Relaxed structures: Pnma Ni2Si(001) on Fddd TiGe2(111)

4 cells of Ni2Si(001) on 3 of TiGe2(111), with [110] along [01-1]; the film is strained by +2.2% and −2.0% in the plane and +0.0% along its normal. The learned potential PET-MAD placed the film on the substrate, for up to three pairs of terminations. DFT then relaxed up to 6 Å on each side of the interface, with the rest of the substrate held and the rest of the film rigid, and the same atoms of each slab alone.

The interface (36 Ge, 64 Ni, 32 Si and 18 Ti atoms), relaxed in r2SCAN+rVV10:
150
Lattice="-3.7083 4.8769 0 -11.2106 -4.8769 0 0 0 38.4" pbc="T T F"
Ge -9.914 -2.243 6.819
Ge -8.649 2.634 6.819
Ge -3.676 2.634 6.819
Ge -12.187 0.472 7.461
Ge -7.214 0.472 7.461
Ge -2.241 0.472 7.461
Ti -12.339 -2.051 7.884
Ti -7.366 -2.051 7.884
Ti -6.101 2.826 7.884
Ti -14.79 -0.048 8.772
Ti -9.817 -0.048 8.772
Ti -4.844 -0.048 8.772
Ge -9.825 -2.67 9.268
Ge -8.561 2.207 9.268
Ge -3.588 2.207 9.268
Ge -12.342 -0.67 10.073
Ge -7.369 -0.67 10.073
Ge -2.396 -0.67 10.073
Ge -12.318 -3.287 10.422
Ge -11.053 1.59 10.422
Ge -6.08 1.59 10.422
Ge -9.859 -1.315 11.435
Ge -4.886 -1.315 11.435
Ge -3.622 3.562 11.435
Ti -9.869 -3.931 11.719
Ti -8.604 0.946 11.719
Ti -3.632 0.946 11.719
Ti -12.366 -1.973 12.687
Ti -7.434 -1.956 12.704
Ti -6.116 2.895 12.677
Ge -11.152 0.311 13.01
Ge -6.197 0.317 13.046
Ge -1.169 0.341 13.089
Ge -10.011 -2.612 14.005
Ge -3.636 2.228 13.957
Ge -8.678 2.263 13.976
Ge -13.608 -0.408 14.346
Ge -3.655 -0.352 14.258
Ge -8.691 -0.329 14.386
Ge -7.53 -3.234 15.204
Ge -6.112 1.598 15.31
Ti -4.886 3.861 15.466
Ge -12.38 -3.279 15.623
Ti -6.257 -1.002 15.607
Ti -11.222 -0.915 15.684
Ti -9.945 -3.951 16.546
Ti -3.682 0.916 16.515
Ge -3.872 -1.648 16.74
Ti -8.555 0.883 16.774
Ge -8.999 -1.636 16.922
Ge -2.643 3.266 17.087
Ge -5.911 0.33 17.804
Ge -11.017 1.287 17.763
Ge -1.819 -0.666 17.904
Ni -12.339 -0.432 18.511
Ni -7.339 -1.316 18.562
Ni -1.94 1.509 18.622
Ni -6.745 2.244 18.771
Si -10.985 -4.266 19.044
Si -4.339 1.847 19.035
Si -5.271 -2.06 19.099
Si -10.118 -0.757 19.058
Ni -9.227 -2.846 19.407
Ni -3.706 -0.311 19.548
Ni -8.452 0.674 19.694
Ni -2.817 3.382 19.84
Ni -11.591 -2.22 20.224
Ni -6.045 0.181 20.265
Ni -10.681 1.462 20.285
Ni -5.139 3.814 20.253
Si -12.371 -0.07 20.848
Si -7.734 -1.325 20.88
Si -2.059 1.136 20.897
Si -6.729 2.314 21.014
Ni -10.879 -4.379 21.339
Ni -9.911 -0.734 21.338
Ni -4.267 1.674 21.332
Ni -5.205 -1.95 21.359
Ni -8.784 -2.992 22.076
Ni -3.145 -0.543 22.101
Ni -7.806 0.639 22.136
Ni -13.365 -1.775 22.154
Si -10.954 -2.409 22.542
Si -5.33 0.024 22.543
Si -9.985 1.244 22.538
Si -4.364 3.666 22.523
Ni -6.981 -1.514 23.158
Ni -11.634 -0.261 23.158
Ni -1.375 0.921 23.182
Ni -6.012 2.158 23.2
Ni -9.303 -0.896 23.779
Ni -13.959 0.335 23.774
Ni -3.693 1.546 23.783
Ni -8.346 2.771 23.784
Si -8.633 -3.021 24.427
Si -13.29 -1.802 24.427
Si -3.028 -0.583 24.427
Si -7.684 0.637 24.427
Ni -11.09 -2.363 24.817
Ni -5.484 0.075 24.817
Ni -10.141 1.295 24.817
Ni -4.536 3.733 24.817
Ni -7.558 -1.334 25.633
Ni -12.215 -0.115 25.633
Ni -1.953 1.104 25.633
Ni -6.609 2.324 25.633
Si -10.963 -4.333 26.022
Si -5.357 -1.894 26.022
Si -10.014 -0.675 26.022
Si -4.409 1.763 26.022
Ni -9.345 -2.808 26.675
Ni -3.74 -0.369 26.675
Ni -8.397 0.85 26.675
Ni -2.792 3.289 26.675
Ni -11.678 -2.196 27.225
Ni -6.073 0.242 27.225
Ni -10.73 1.461 27.225
Ni -5.125 3.9 27.225
Si -7.656 -1.296 27.953
Si -12.313 -0.077 27.953
Si -2.051 1.143 27.953
Si -6.708 2.362 27.953
Ni -10.837 -4.367 28.293
Ni -5.232 -1.928 28.293
Ni -9.889 -0.709 28.293
Ni -4.284 1.729 28.293
Ni -8.75 -2.963 29.101
Ni -13.407 -1.744 29.101
Ni -3.145 -0.525 29.101
Ni -7.802 0.694 29.101
Si -11.001 -2.371 29.446
Si -5.396 0.068 29.446
Si -10.053 1.287 29.446
Si -4.447 3.726 29.446
Ni -7 -1.468 30.321
Ni -11.657 -0.249 30.321
Ni -1.395 0.97 30.321
Ni -6.051 2.189 30.321
Ni -9.297 -0.867 30.683
Ni -13.953 0.353 30.683
Ni -3.691 1.572 30.683
Ni -8.348 2.791 30.683
Si -8.643 -2.989 31.395
Si -13.3 -1.77 31.395
Si -3.038 -0.551 31.395
Si -7.694 0.668 31.395
Ni -11.039 -2.365 31.614
Ni -5.433 0.073 31.614
Ni -10.09 1.293 31.614
Ni -4.485 3.731 31.614

The strained slab of Pnma Ni2Si(001) alone (64 Ni and 32 Si atoms), relaxed in r2SCAN+rVV10:
96
Lattice="-3.7083 4.8769 0 -11.2106 -4.8769 0 0 0 25.92" pbc="T T F"
Ni -7.539 -1.33 6.547
Ni -12.196 -0.111 6.546
Ni -1.934 1.108 6.547
Ni -6.591 2.327 6.547
Si -10.906 -4.358 6.773
Si -5.301 -1.919 6.773
Si -9.957 -0.7 6.773
Si -4.352 1.738 6.773
Ni -9.311 -2.821 7.46
Ni -3.706 -0.383 7.46
Ni -8.363 0.837 7.46
Ni -2.758 3.275 7.46
Ni -11.608 -2.219 7.843
Ni -6.003 0.22 7.843
Ni -10.66 1.439 7.843
Ni -5.055 3.877 7.843
Si -7.672 -1.298 8.709
Si -12.329 -0.079 8.709
Si -2.067 1.141 8.709
Si -6.724 2.36 8.709
Ni -10.855 -4.369 9.078
Ni -5.25 -1.931 9.078
Ni -9.907 -0.712 9.078
Ni -4.301 1.727 9.078
Ni -8.776 -2.963 9.868
Ni -13.433 -1.744 9.868
Ni -3.171 -0.525 9.868
Ni -7.828 0.695 9.868
Si -10.985 -2.383 10.237
Si -5.38 0.056 10.237
Si -10.036 1.275 10.237
Si -4.431 3.714 10.237
Ni -6.983 -1.478 10.919
Ni -11.64 -0.259 10.919
Ni -1.378 0.96 10.919
Ni -6.035 2.179 10.919
Ni -9.312 -0.87 11.52
Ni -13.969 0.349 11.52
Ni -3.707 1.568 11.52
Ni -8.364 2.787 11.52
Si -8.639 -3.003 12.163
Si -13.296 -1.784 12.163
Si -3.034 -0.564 12.163
Si -7.691 0.655 12.163
Ni -11.096 -2.345 12.553
Ni -5.491 0.094 12.553
Ni -10.147 1.313 12.553
Ni -4.542 3.751 12.553
Ni -7.564 -1.316 13.369
Ni -12.221 -0.097 13.369
Ni -1.959 1.123 13.369
Ni -6.616 2.342 13.369
Si -10.969 -4.315 13.758
Si -5.364 -1.876 13.758
Si -10.02 -0.657 13.758
Si -4.415 1.782 13.758
Ni -9.352 -2.789 14.411
Ni -3.746 -0.351 14.411
Ni -8.403 0.868 14.411
Ni -2.798 3.307 14.411
Ni -11.684 -2.178 14.961
Ni -6.079 0.26 14.961
Ni -10.736 1.48 14.961
Ni -5.131 3.918 14.961
Si -7.663 -1.278 15.689
Si -12.319 -0.058 15.689
Si -2.058 1.161 15.689
Si -6.714 2.38 15.689
Ni -10.844 -4.348 16.029
Ni -5.238 -1.91 16.029
Ni -9.895 -0.691 16.029
Ni -4.29 1.748 16.029
Ni -8.757 -2.945 16.836
Ni -13.414 -1.726 16.836
Ni -3.151 -0.507 16.836
Ni -7.808 0.712 16.836
Si -11.007 -2.352 17.182
Si -5.402 0.086 17.182
Si -10.059 1.305 17.182
Si -4.454 3.744 17.182
Ni -7.006 -1.45 18.057
Ni -11.663 -0.231 18.057
Ni -1.401 0.988 18.057
Ni -6.058 2.208 18.057
Ni -9.303 -0.848 18.419
Ni -13.96 0.371 18.419
Ni -3.698 1.59 18.419
Ni -8.354 2.809 18.419
Si -8.649 -2.971 19.131
Si -13.306 -1.752 19.131
Si -3.044 -0.533 19.131
Si -7.701 0.687 19.131
Ni -11.045 -2.347 19.35
Ni -5.439 0.092 19.35
Ni -10.096 1.311 19.35
Ni -4.491 3.749 19.35

The interface (36 Ge, 64 Ni, 32 Si and 18 Ti atoms), relaxed in r2SCAN+rVV10:
150
Lattice="-3.7083 4.8769 0 -11.2106 -4.8769 0 0 0 38.4" pbc="T T F"
Ge -9.914 -2.243 6.606
Ge -8.649 2.634 6.606
Ge -3.676 2.634 6.606
Ge -12.187 0.472 7.248
Ge -7.214 0.472 7.248
Ge -2.241 0.472 7.248
Ti -12.339 -2.051 7.671
Ti -7.366 -2.051 7.671
Ti -6.101 2.826 7.671
Ti -14.79 -0.048 8.559
Ti -9.817 -0.048 8.559
Ti -4.844 -0.048 8.559
Ge -9.825 -2.67 9.055
Ge -8.561 2.207 9.055
Ge -3.588 2.207 9.055
Ge -12.342 -0.67 9.86
Ge -7.369 -0.67 9.86
Ge -2.396 -0.67 9.86
Ge -12.318 -3.287 10.209
Ge -11.053 1.59 10.209
Ge -6.08 1.59 10.209
Ge -9.859 -1.315 11.223
Ge -4.886 -1.315 11.223
Ge -3.622 3.562 11.223
Ti -9.869 -3.931 11.505
Ti -8.604 0.946 11.505
Ti -3.632 0.946 11.505
Ti -12.383 -1.964 12.467
Ti -7.388 -1.995 12.506
Ti -6.135 2.902 12.461
Ge -6.184 0.322 12.812
Ge -11.181 0.314 12.902
Ge -1.182 0.35 12.856
Ge -9.999 -2.721 13.778
Ge -8.666 2.188 13.782
Ge -3.682 2.266 13.764
Ge -3.747 -0.379 14.011
Ge -8.684 -0.425 14.107
Ge -13.569 -0.48 14.289
Ge -6.185 1.602 15.138
Ge -12.476 -3.193 15.235
Ti -5.073 3.922 15.245
Ti -6.241 -1.008 15.295
Ge -11.031 1.509 15.349
Ti -11.082 -1.018 15.401
Ti -3.674 0.913 16.192
Ti -10.048 -3.895 16.385
Ti -8.587 0.848 16.427
Ge -8.693 -1.701 16.567
Ge -3.855 -1.636 16.628
Ge -4.021 3.268 17.415
Ge -5.96 0.097 17.552
Ge -11.941 -0.397 17.901
Ge -1.599 0.743 17.955
Ni -5.13 -2.211 18.544
Ni -9.734 -0.977 18.478
Ni -14.297 0.143 18.734
Ni -4.125 1.319 18.724
Si -9.038 -3.09 19.084
Si -8.135 0.535 19.112
Si -3.504 -0.807 19.285
Si -2.527 2.908 19.442
Ni -11.505 -2.539 19.468
Ni -10.571 1.102 19.56
Ni -4.974 3.587 19.667
Ni -5.925 -0.098 19.781
Ni -7.98 -1.5 20.331
Ni -12.525 -0.297 20.442
Ni -7.031 2.13 20.432
Ni -2.399 0.894 20.483
Si -5.812 -2.121 20.826
Si -10.369 -0.89 20.805
Si -11.432 -4.491 20.921
Si -4.867 1.6 20.923
Ni -9.74 -3.017 21.406
Ni -8.786 0.647 21.463
Ni -4.174 -0.584 21.558
Ni -3.211 3.138 21.576
Ni -12.067 -2.399 22.064
Ni -11.122 1.266 22.063
Ni -5.545 3.707 22.13
Ni -6.489 0.052 22.157
Si -8.113 -1.489 22.687
Si -12.738 -0.258 22.746
Si -7.175 2.175 22.748
Si -2.485 0.964 22.783
Ni -5.648 -2.143 23.125
Ni -10.289 -0.91 23.118
Ni -11.213 -4.556 23.167
Ni -4.669 1.532 23.165
Ni -9.139 -3.147 23.936
Ni -3.543 -0.73 23.976
Ni -8.21 0.483 23.959
Ni -2.576 2.944 23.974
Si -11.338 -2.586 24.344
Si -5.732 -0.148 24.344
Si -10.389 1.072 24.344
Si -4.784 3.51 24.344
Ni -7.349 -1.673 24.998
Ni -12.006 -0.453 24.998
Ni -1.744 0.766 24.998
Ni -6.401 1.985 24.998
Ni -9.678 -1.064 25.595
Ni -14.335 0.155 25.595
Ni -4.073 1.374 25.595
Ni -8.729 2.594 25.595
Si -9.009 -3.197 26.249
Si -3.404 -0.759 26.249
Si -8.061 0.46 26.249
Si -2.456 2.899 26.249
Ni -11.466 -2.538 26.637
Ni -5.861 -0.1 26.637
Ni -10.518 1.12 26.637
Ni -4.912 3.558 26.637
Ni -7.928 -1.52 27.447
Ni -12.585 -0.301 27.447
Ni -2.323 0.919 27.447
Ni -6.979 2.138 27.447
Si -11.333 -4.531 27.855
Si -5.728 -2.092 27.855
Si -10.384 -0.873 27.855
Si -4.779 1.566 27.855
Ni -9.711 -3.003 28.495
Ni -4.106 -0.564 28.495
Ni -8.762 0.655 28.495
Ni -3.157 3.093 28.495
Ni -12.034 -2.391 29.037
Ni -6.429 0.047 29.037
Ni -11.086 1.266 29.037
Ni -5.481 3.705 29.037
Si -8.071 -1.479 29.724
Si -12.728 -0.26 29.724
Si -2.466 0.959 29.724
Si -7.122 2.178 29.724
Ni -11.166 -4.572 30.172
Ni -5.561 -2.133 30.172
Ni -10.218 -0.914 30.172
Ni -4.612 1.524 30.172
Ni -9.17 -3.144 30.933
Ni -3.565 -0.705 30.933
Ni -8.222 0.514 30.933
Ni -2.616 2.952 30.933
Si -11.408 -2.555 31.322
Si -5.802 -0.116 31.322
Si -10.459 1.103 31.322
Si -4.854 3.541 31.322
Ni -7.372 -1.661 31.825
Ni -12.028 -0.441 31.825
Ni -1.766 0.778 31.825
Ni -6.423 1.997 31.825

The strained slab of Pnma Ni2Si(001) alone (64 Ni and 32 Si atoms), relaxed in r2SCAN+rVV10:
96
Lattice="-3.7083 4.8769 0 -11.2106 -4.8769 0 0 0 26.88" pbc="T T F"
Ni -9.766 -1.041 6.91
Ni -14.423 0.178 6.909
Ni -4.161 1.397 6.909
Ni -8.817 2.616 6.909
Si -9.115 -3.163 7.367
Si -3.51 -0.725 7.367
Si -8.167 0.494 7.367
Si -2.562 2.933 7.367
Ni -11.565 -2.524 7.808
Ni -5.96 -0.086 7.808
Ni -10.617 1.133 7.808
Ni -5.011 3.572 7.808
Ni -7.951 -1.516 8.553
Ni -12.608 -0.297 8.553
Ni -2.346 0.923 8.553
Ni -7.003 2.142 8.553
Si -11.412 -4.518 9.004
Si -5.806 -2.079 9.004
Si -10.463 -0.86 9.004
Si -4.858 1.579 9.004
Ni -9.755 -2.997 9.677
Ni -4.15 -0.558 9.677
Ni -8.807 0.661 9.677
Ni -3.202 3.099 9.677
Ni -12.093 -2.387 10.251
Ni -6.487 0.051 10.251
Ni -11.144 1.271 10.251
Ni -5.539 3.709 10.251
Si -8.133 -1.472 10.869
Si -12.79 -0.252 10.869
Si -2.528 0.967 10.869
Si -7.184 2.186 10.869
Ni -11.258 -4.56 11.28
Ni -5.652 -2.121 11.28
Ni -10.309 -0.902 11.28
Ni -4.704 1.537 11.28
Ni -9.172 -3.153 12.108
Ni -3.567 -0.715 12.108
Ni -8.223 0.505 12.108
Ni -2.618 2.943 12.108
Si -11.366 -2.579 12.485
Si -5.76 -0.141 12.485
Si -10.417 1.078 12.485
Si -4.812 3.517 12.485
Ni -7.378 -1.666 13.138
Ni -12.034 -0.447 13.138
Ni -1.772 0.773 13.138
Ni -6.429 1.992 13.138
Ni -9.706 -1.057 13.735
Ni -14.363 0.162 13.735
Ni -4.101 1.381 13.735
Ni -8.758 2.6 13.735
Si -9.038 -3.191 14.389
Si -3.432 -0.752 14.389
Si -8.089 0.467 14.389
Si -2.484 2.906 14.389
Ni -11.494 -2.531 14.777
Ni -5.889 -0.093 14.777
Ni -10.546 1.127 14.777
Ni -4.941 3.565 14.777
Ni -7.956 -1.513 15.588
Ni -12.613 -0.294 15.588
Ni -2.351 0.925 15.588
Ni -7.008 2.145 15.588
Si -11.361 -4.524 15.995
Si -5.756 -2.085 15.995
Si -10.412 -0.866 15.995
Si -4.807 1.572 15.995
Ni -9.739 -2.996 16.636
Ni -4.134 -0.558 16.636
Ni -8.79 0.662 16.636
Ni -3.185 3.1 16.636
Ni -12.062 -2.385 17.178
Ni -6.457 0.054 17.178
Ni -11.114 1.273 17.178
Ni -5.509 3.712 17.178
Si -8.099 -1.473 17.865
Si -12.756 -0.253 17.865
Si -2.494 0.966 17.865
Si -7.151 2.185 17.865
Ni -11.194 -4.565 18.312
Ni -5.589 -2.126 18.312
Ni -10.246 -0.907 18.312
Ni -4.641 1.531 18.312
Ni -9.198 -3.137 19.074
Ni -3.593 -0.699 19.074
Ni -8.25 0.521 19.074
Ni -2.645 2.959 19.074
Si -11.436 -2.548 19.463
Si -5.831 -0.11 19.463
Si -10.487 1.11 19.463
Si -4.882 3.548 19.463
Ni -7.4 -1.654 19.965
Ni -12.056 -0.434 19.965
Ni -1.794 0.785 19.965
Ni -6.451 2.004 19.965

The interface (36 Ge, 64 Ni, 32 Si and 18 Ti atoms), relaxed in r2SCAN+rVV10:
150
Lattice="-3.7083 4.8769 0 -11.2106 -4.8769 0 0 0 38.4" pbc="T T F"
Ge -9.914 -2.243 6.664
Ge -8.649 2.634 6.664
Ge -3.676 2.634 6.664
Ge -12.187 0.472 7.305
Ge -7.214 0.472 7.305
Ge -2.241 0.472 7.305
Ti -12.339 -2.051 7.729
Ti -7.366 -2.051 7.729
Ti -6.101 2.826 7.729
Ti -14.79 -0.048 8.616
Ti -9.817 -0.048 8.616
Ti -4.844 -0.048 8.616
Ge -9.825 -2.67 9.113
Ge -8.561 2.207 9.113
Ge -3.588 2.207 9.113
Ge -12.342 -0.67 9.917
Ge -7.369 -0.67 9.917
Ge -2.396 -0.67 9.917
Ge -12.318 -3.287 10.267
Ge -11.053 1.59 10.267
Ge -6.08 1.59 10.267
Ge -9.859 -1.315 11.28
Ge -4.886 -1.315 11.28
Ge -3.622 3.562 11.28
Ti -9.869 -3.931 11.563
Ti -8.604 0.946 11.563
Ti -3.632 0.946 11.563
Ti -12.383 -1.987 12.549
Ti -7.428 -1.952 12.533
Ti -6.127 2.9 12.537
Ge -11.173 0.309 12.845
Ge -6.189 0.332 12.892
Ge -1.187 0.328 12.938
Ge -8.681 2.243 13.794
Ge -3.672 2.181 13.822
Ge -10.014 -2.655 13.857
Ge -13.613 -0.454 14.214
Ge -8.713 -0.357 14.184
Ge -3.674 -0.392 14.175
Ge -7.451 -3.239 15.06
Ge -6.208 1.667 15.182
Ti -6.274 -0.969 15.349
Ti -4.853 3.861 15.324
Ge -12.401 -3.301 15.451
Ti -11.206 -0.963 15.503
Ti -9.983 -4.043 16.407
Ti -3.817 0.924 16.398
Ti -8.791 0.942 16.465
Ge -8.985 -1.65 16.844
Ge -4.119 -1.649 16.805
Ge -2.541 3.143 17.003
Ge -6.426 0.251 17.612
Ge -11.31 1.038 17.623
Ge -1.993 -0.618 17.676
Si -11.243 -4.252 18.732
Si -5.859 -2.155 18.741
Si -4.805 1.717 18.75
Si -10.427 -1.029 18.857
Ni -12.774 -0.395 18.893
Ni -2.55 1.251 18.981
Ni -7.274 2.167 18.958
Ni -8.123 -1.441 19.113
Ni -6.046 -0.077 19.904
Ni -10.728 1.12 19.938
Ni -5.117 3.698 19.86
Ni -11.687 -2.454 19.998
Si -9.186 -3.151 20.332
Si -3.588 -0.634 20.292
Si -8.227 0.533 20.36
Si -2.666 3.042 20.353
Ni -5.162 -2.224 20.938
Ni -4.245 1.457 20.944
Ni -10.792 -4.633 20.957
Ni -9.808 -1 21.036
Ni -12.175 -0.378 21.546
Ni -1.923 0.84 21.529
Ni -6.56 2.071 21.515
Ni -7.481 -1.622 21.566
Si -5.875 -0.062 22.221
Si -10.519 1.133 22.247
Si -4.936 3.591 22.203
Si -11.49 -2.513 22.263
Ni -9.28 -3.09 22.619
Ni -3.681 -0.648 22.61
Ni -8.318 0.568 22.634
Ni -2.739 3.006 22.63
Ni -11.37 -4.502 23.424
Ni -5.745 -2.052 23.421
Ni -10.416 -0.84 23.447
Ni -4.815 1.609 23.417
Si -8.217 -1.416 23.818
Si -12.881 -0.193 23.819
Si -2.62 1.02 23.81
Si -7.259 2.247 23.804
Ni -12.201 -2.324 24.476
Ni -6.596 0.114 24.476
Ni -11.252 1.333 24.476
Ni -5.647 3.772 24.476
Ni -9.871 -2.934 25.07
Ni -4.266 -0.495 25.07
Ni -8.923 0.724 25.07
Ni -3.318 3.162 25.07
Si -11.487 -4.459 25.725
Si -5.882 -2.021 25.725
Si -10.538 -0.801 25.725
Si -4.933 1.637 25.725
Ni -8.082 -1.459 26.115
Ni -12.739 -0.24 26.115
Ni -2.476 0.979 26.115
Ni -7.133 2.198 26.115
Ni -11.624 -2.476 26.924
Ni -6.019 -0.037 26.924
Ni -10.676 1.182 26.924
Ni -5.071 3.62 26.924
Si -9.179 -3.123 27.285
Si -3.574 -0.685 27.285
Si -8.23 0.535 27.285
Si -2.625 2.973 27.285
Ni -10.807 -4.647 27.983
Ni -5.202 -2.209 27.983
Ni -9.859 -0.989 27.983
Ni -4.254 1.449 27.983
Ni -7.527 -1.6 28.561
Ni -12.184 -0.381 28.561
Ni -1.922 0.839 28.561
Ni -6.578 2.058 28.561
Si -11.508 -2.511 29.213
Si -5.903 -0.072 29.213
Si -10.559 1.147 29.213
Si -4.954 3.585 29.213
Ni -9.325 -3.083 29.515
Ni -3.72 -0.645 29.515
Ni -8.377 0.575 29.515
Ni -2.772 3.013 29.515
Ni -11.418 -4.487 30.456
Ni -5.813 -2.048 30.456
Ni -10.47 -0.829 30.456
Ni -4.864 1.61 30.456
Si -8.303 -1.399 30.991
Si -12.96 -0.18 30.991
Si -2.698 1.04 30.991
Si -7.355 2.259 30.991
Ni -12.254 -2.317 31.329
Ni -6.649 0.121 31.329
Ni -11.305 1.34 31.329
Ni -5.7 3.779 31.329
Ni -9.958 -2.915 31.755
Ni -4.353 -0.477 31.755
Ni -9.009 0.743 31.755
Ni -3.404 3.181 31.755

The strained slab of Pnma Ni2Si(001) alone (64 Ni and 32 Si atoms), relaxed in r2SCAN+rVV10:
96
Lattice="-3.7083 4.8769 0 -11.2106 -4.8769 0 0 0 25.92" pbc="T T F"
Si -11.444 -4.477 6.475
Si -5.839 -2.038 6.475
Si -10.495 -0.819 6.475
Si -4.89 1.619 6.475
Ni -8.138 -1.438 6.814
Ni -12.795 -0.219 6.814
Ni -2.533 1 6.814
Ni -7.189 2.22 6.814
Ni -11.716 -2.454 7.553
Ni -6.11 -0.016 7.553
Ni -10.767 1.204 7.553
Ni -5.162 3.642 7.553
Si -9.272 -3.095 7.872
Si -3.667 -0.657 7.872
Si -8.323 0.563 7.872
Si -2.718 3.001 7.872
Ni -10.802 -4.65 8.658
Ni -5.196 -2.211 8.658
Ni -9.853 -0.992 8.658
Ni -4.248 1.447 8.658
Ni -7.512 -1.605 9.22
Ni -12.168 -0.385 9.22
Ni -1.906 0.834 9.22
Ni -6.563 2.053 9.22
Si -11.484 -2.516 9.854
Si -5.879 -0.078 9.854
Si -10.536 1.142 9.854
Si -4.93 3.58 9.854
Ni -9.29 -3.093 10.215
Ni -3.685 -0.655 10.215
Ni -8.342 0.565 10.215
Ni -2.736 3.003 10.215
Ni -11.387 -4.494 11.08
Ni -5.782 -2.055 11.08
Ni -10.439 -0.836 11.08
Ni -4.834 1.603 11.08
Si -8.257 -1.41 11.447
Si -12.914 -0.191 11.447
Si -2.652 1.028 11.447
Si -7.309 2.248 11.447
Ni -12.228 -2.323 12.103
Ni -6.623 0.116 12.103
Ni -11.28 1.335 12.103
Ni -5.674 3.773 12.103
Ni -9.899 -2.932 12.698
Ni -4.293 -0.494 12.698
Ni -8.95 0.726 12.698
Ni -3.345 3.164 12.698
Si -11.514 -4.457 13.353
Si -5.909 -2.019 13.353
Si -10.566 -0.8 13.353
Si -4.96 1.639 13.353
Ni -8.109 -1.458 13.742
Ni -12.766 -0.238 13.742
Ni -2.504 0.981 13.742
Ni -7.16 2.2 13.742
Ni -11.652 -2.474 14.551
Ni -6.046 -0.036 14.551
Ni -10.703 1.184 14.551
Ni -5.098 3.622 14.551
Si -9.206 -3.121 14.913
Si -3.601 -0.683 14.913
Si -8.258 0.536 14.913
Si -2.652 2.975 14.913
Ni -10.835 -4.645 15.61
Ni -5.23 -2.207 15.61
Ni -9.886 -0.988 15.61
Ni -4.281 1.451 15.61
Ni -7.554 -1.598 16.189
Ni -12.211 -0.379 16.189
Ni -1.949 0.84 16.189
Ni -6.606 2.06 16.189
Si -11.535 -2.509 16.841
Si -5.93 -0.071 16.841
Si -10.586 1.149 16.841
Si -4.981 3.587 16.841
Ni -9.353 -3.081 17.142
Ni -3.747 -0.643 17.142
Ni -8.404 0.576 17.142
Ni -2.799 3.015 17.142
Ni -11.445 -4.485 18.083
Ni -5.84 -2.046 18.083
Ni -10.497 -0.827 18.083
Ni -4.892 1.611 18.083
Si -8.331 -1.397 18.619
Si -12.988 -0.178 18.619
Si -2.725 1.041 18.619
Si -7.382 2.261 18.619
Ni -12.281 -2.316 18.957
Ni -6.676 0.123 18.957
Ni -11.333 1.342 18.957
Ni -5.727 3.781 18.957
Ni -9.985 -2.913 19.383
Ni -4.38 -0.475 19.383
Ni -9.037 0.744 19.383
Ni -3.431 3.183 19.383
